Relaxed surfaces of Hg3Ti2Ta18Cd (P4mm)

Miller indices refer to the conventional cell with roughly a = 4.7 Å, c = 20.0 Å. A slab's termination, or an adsorbate's site, needn't be the most stable one. Unless it was free, the lattice is the bulk crystal's, which may come from another functional.

A (001) slab (1 Cd, 3 Hg, 18 Ta and 2 Ti atoms), relaxed in r2SCAN with the first 12 atoms held:
24
Lattice="4.6848 0 0 0 4.6848 0 0 0 33.1556" pbc="T T F"
Ta 0 0 12.337
Ta 2.342 2.342 12.336
Ta 2.342 0 14.013
Ta 0 2.342 14.013
Ta 0 0 15.671
Ta 2.342 2.342 15.672
Ta 2.342 0 17.314
Ta 0 2.342 17.314
Ta 0 0 18.949
Ta 2.342 2.342 18.95
Ta 2.342 0 20.653
Ta 0 2.342 20.653
Hg 2.342 0 7.423
Hg 0 2.342 7.423
Ti 0 0 9.162
Ti 2.342 2.342 9.161
Ta 2.342 0 10.74
Ta 0 2.342 10.74
Ta 0 0 22.286
Ta 2.342 2.342 22.26
Ta 2.342 0 23.797
Ta 0 2.342 23.797
Hg 2.342 2.342 25.603
Cd 0 0 25.704
